Relaxed surfaces of Ca3Zr2O7 (Cmc21)

Miller indices refer to the conventional cell with roughly a = 19.9 Å, b = 5.6 Å, c = 5.8 Å. A slab's termination, or an adsorbate's site, needn't be the most stable one. Unless it was free, the lattice is the bulk crystal's, which may come from another functional.

A (100) slab (6 Ca, 14 O and 4 Zr atoms), relaxed in r2SCAN:
24
Lattice="5.632 0 0 0 5.8007 0 0 0 22.9914" pbc="T T F"
O 4.786 0.306 7.546
O 0.846 3.207 7.546
Ca 4.376 2.534 7.732
Ca 1.256 5.434 7.732
O 2.476 1.123 9.042
O 3.156 4.023 9.042
Zr 1.428 2.875 9.464
Zr 4.204 5.775 9.464
O 5.286 1.81 9.893
O 0.346 4.711 9.893
Ca 1.36 0.296 11.496
O 2.006 2.653 11.496
Ca 4.272 3.196 11.496
O 3.626 5.553 11.496
O 5.286 1.81 13.099
O 0.346 4.711 13.099
Zr 1.428 2.875 13.527
Zr 4.204 5.775 13.527
O 2.476 1.123 13.95
O 3.156 4.023 13.95
Ca 4.376 2.534 15.26
Ca 1.256 5.434 15.26
O 4.786 0.306 15.445
O 0.846 3.207 15.445

A (100) slab with F added as an adsorbate (12 Ca, 1 F, 28 O and 8 Zr atoms, net moment 1 μB), relaxed in r2SCAN with the first 28 atoms held:
49
Lattice="5.632 5.8007 0 -5.632 5.8007 0 0 0 22.9914" pbc="T T F"
O 0.846 3.207 6.296
O -0.846 6.107 6.296
O 4.786 6.107 6.296
O 0.846 9.007 6.296
Ca -1.256 2.534 6.482
Ca -4.376 5.434 6.482
Ca 1.256 5.434 6.482
Ca -1.256 8.335 6.482
O -2.476 4.023 7.792
O 3.156 4.023 7.792
O -3.156 6.923 7.792
O 2.476 6.923 7.792
Zr 1.428 2.875 8.214
Zr -1.428 5.775 8.214
Zr 4.204 5.775 8.214
Zr 1.428 8.676 8.214
O -0.346 1.81 8.643
O 0.346 4.711 8.643
O -0.346 7.611 8.643
O 0.346 10.512 8.643
O 2.006 2.653 10.246
Ca -1.36 3.196 10.246
O -2.006 5.553 10.246
O 3.626 5.553 10.246
Ca -4.272 6.097 10.246
Ca 1.36 6.097 10.246
O 2.006 8.453 10.246
Ca -1.36 8.997 10.246
O -0.243 1.724 11.655
O 0.302 4.65 11.838
O -0.347 7.585 11.83
O 0.322 10.466 11.793
Zr 1.391 2.884 12.213
Zr 1.401 8.685 12.243
Zr -1.419 5.746 12.34
Zr 4.246 5.816 12.262
O 2.526 6.964 12.692
O -2.523 4.054 12.774
O 3.077 4.069 12.788
O -3.149 7.01 12.82
Ca -4.307 5.384 14.03
Ca -1.256 8.356 14.001
O 4.942 6.182 14.104
O 0.464 3.348 14.178
Ca 1.371 5.655 14.25
O -0.821 6.148 14.201
O 0.845 8.995 14.16
Ca -1.786 2.318 14.404
F 2.538 6.849 15.656

A (100) slab (12 Ca, 28 O and 8 Zr atoms), relaxed in r2SCAN with the first 28 atoms held:
48
Lattice="5.632 5.8007 0 -5.632 5.8007 0 0 0 22.9914" pbc="T T F"
O 0.846 3.207 6.296
O -0.846 6.107 6.296
O 4.786 6.107 6.296
O 0.846 9.007 6.296
Ca -1.256 2.534 6.482
Ca -4.376 5.434 6.482
Ca 1.256 5.434 6.482
Ca -1.256 8.335 6.482
O -2.476 4.023 7.792
O 3.156 4.023 7.792
O -3.156 6.923 7.792
O 2.476 6.923 7.792
Zr 1.428 2.875 8.214
Zr -1.428 5.775 8.214
Zr 4.204 5.775 8.214
Zr 1.428 8.676 8.214
O -0.346 1.81 8.643
O 0.346 4.711 8.643
O -0.346 7.611 8.643
O 0.346 10.512 8.643
O 2.006 2.653 10.246
Ca -1.36 3.196 10.246
O -2.006 5.553 10.246
O 3.626 5.553 10.246
Ca -4.272 6.097 10.246
Ca 1.36 6.097 10.246
O 2.006 8.453 10.246
Ca -1.36 8.997 10.246
O -0.345 1.812 11.849
O 0.347 4.712 11.848
O -0.346 7.613 11.848
O 0.347 10.513 11.849
Zr 1.429 2.875 12.278
Zr -1.427 5.775 12.277
Zr 4.205 5.775 12.278
Zr 1.429 8.676 12.278
O -2.475 4.023 12.701
O 3.156 4.024 12.703
O -3.155 6.923 12.702
O 2.476 6.924 12.701
Ca -1.255 2.535 14.009
Ca -4.376 5.434 14.011
Ca 1.257 5.435 14.01
Ca -1.255 8.334 14.011
O 0.846 3.208 14.195
O -0.845 6.106 14.195
O 4.786 6.108 14.196
O 0.846 9.007 14.196

A (100) slab (12 Ca, 28 O and 8 Zr atoms), relaxed in HSE06+D4 with the first 28 atoms held:
48
Lattice="5.632 5.8007 0 -5.632 5.8007 0 0 0 22.9914" pbc="T T F"
O 0.846 3.207 6.296
O -0.846 6.107 6.296
O 4.786 6.107 6.296
O 0.846 9.007 6.296
Ca -1.256 2.534 6.482
Ca -4.376 5.434 6.482
Ca 1.256 5.434 6.482
Ca -1.256 8.335 6.482
O -2.476 4.023 7.792
O 3.156 4.023 7.792
O -3.156 6.923 7.792
O 2.476 6.923 7.792
Zr 1.428 2.875 8.214
Zr -1.428 5.775 8.214
Zr 4.204 5.775 8.214
Zr 1.428 8.676 8.214
O -0.346 1.81 8.643
O 0.346 4.711 8.643
O -0.346 7.611 8.643
O 0.346 10.512 8.643
O 2.006 2.653 10.246
Ca -1.36 3.196 10.246
O -2.006 5.553 10.246
O 3.626 5.553 10.246
Ca -4.272 6.097 10.246
Ca 1.36 6.097 10.246
O 2.006 8.453 10.246
Ca -1.36 8.997 10.246
O -0.336 1.804 11.831
O 0.336 4.704 11.831
O -0.336 7.605 11.831
O 0.336 10.505 11.831
Zr 1.43 2.876 12.257
Zr -1.43 5.777 12.257
Zr 4.202 5.777 12.257
Zr 1.43 8.677 12.257
O -2.482 4.03 12.675
O 3.15 4.03 12.675
O -3.15 6.931 12.675
O 2.482 6.931 12.675
Ca -1.25 2.537 13.97
Ca -4.382 5.437 13.97
Ca 1.25 5.437 13.97
Ca -1.25 8.337 13.97
O 0.846 3.211 14.159
O -0.846 6.111 14.159
O 4.786 6.111 14.159
O 0.846 9.011 14.159

A (100) slab with F added as an adsorbate (12 Ca, 1 F, 28 O and 8 Zr atoms, net moment 1 μB), relaxed in HSE06+D4 with the first 28 atoms held:
49
Lattice="5.632 5.8007 0 -5.632 5.8007 0 0 0 22.9914" pbc="T T F"
O 0.846 3.207 6.296
O -0.846 6.107 6.296
O 4.786 6.107 6.296
O 0.846 9.007 6.296
Ca -1.256 2.534 6.482
Ca -4.376 5.434 6.482
Ca 1.256 5.434 6.482
Ca -1.256 8.335 6.482
O -2.476 4.023 7.792
O 3.156 4.023 7.792
O -3.156 6.923 7.792
O 2.476 6.923 7.792
Zr 1.428 2.875 8.214
Zr -1.428 5.775 8.214
Zr 4.204 5.775 8.214
Zr 1.428 8.676 8.214
O -0.346 1.81 8.643
O 0.346 4.711 8.643
O -0.346 7.611 8.643
O 0.346 10.512 8.643
O 2.006 2.653 10.246
Ca -1.36 3.196 10.246
O -2.006 5.553 10.246
O 3.626 5.553 10.246
Ca -4.272 6.097 10.246
Ca 1.36 6.097 10.246
O 2.006 8.453 10.246
Ca -1.36 8.997 10.246
O -0.234 1.724 11.652
O 0.293 4.64 11.833
O -0.334 7.58 11.808
O 0.312 10.463 11.775
Zr 1.396 2.892 12.185
Zr 4.244 5.819 12.242
Zr 1.402 8.691 12.225
Zr -1.418 5.751 12.319
O 2.532 6.976 12.672
O -2.533 4.067 12.751
O 3.071 4.072 12.751
O -3.146 7.021 12.791
Ca -4.316 5.39 13.986
Ca -1.26 8.36 13.961
O 4.929 6.17 14.073
O 0.831 9.004 14.12
O 0.486 3.346 14.187
Ca 1.359 5.681 14.224
O -0.825 6.156 14.165
Ca -1.785 2.3 14.385
F 2.525 6.859 15.644
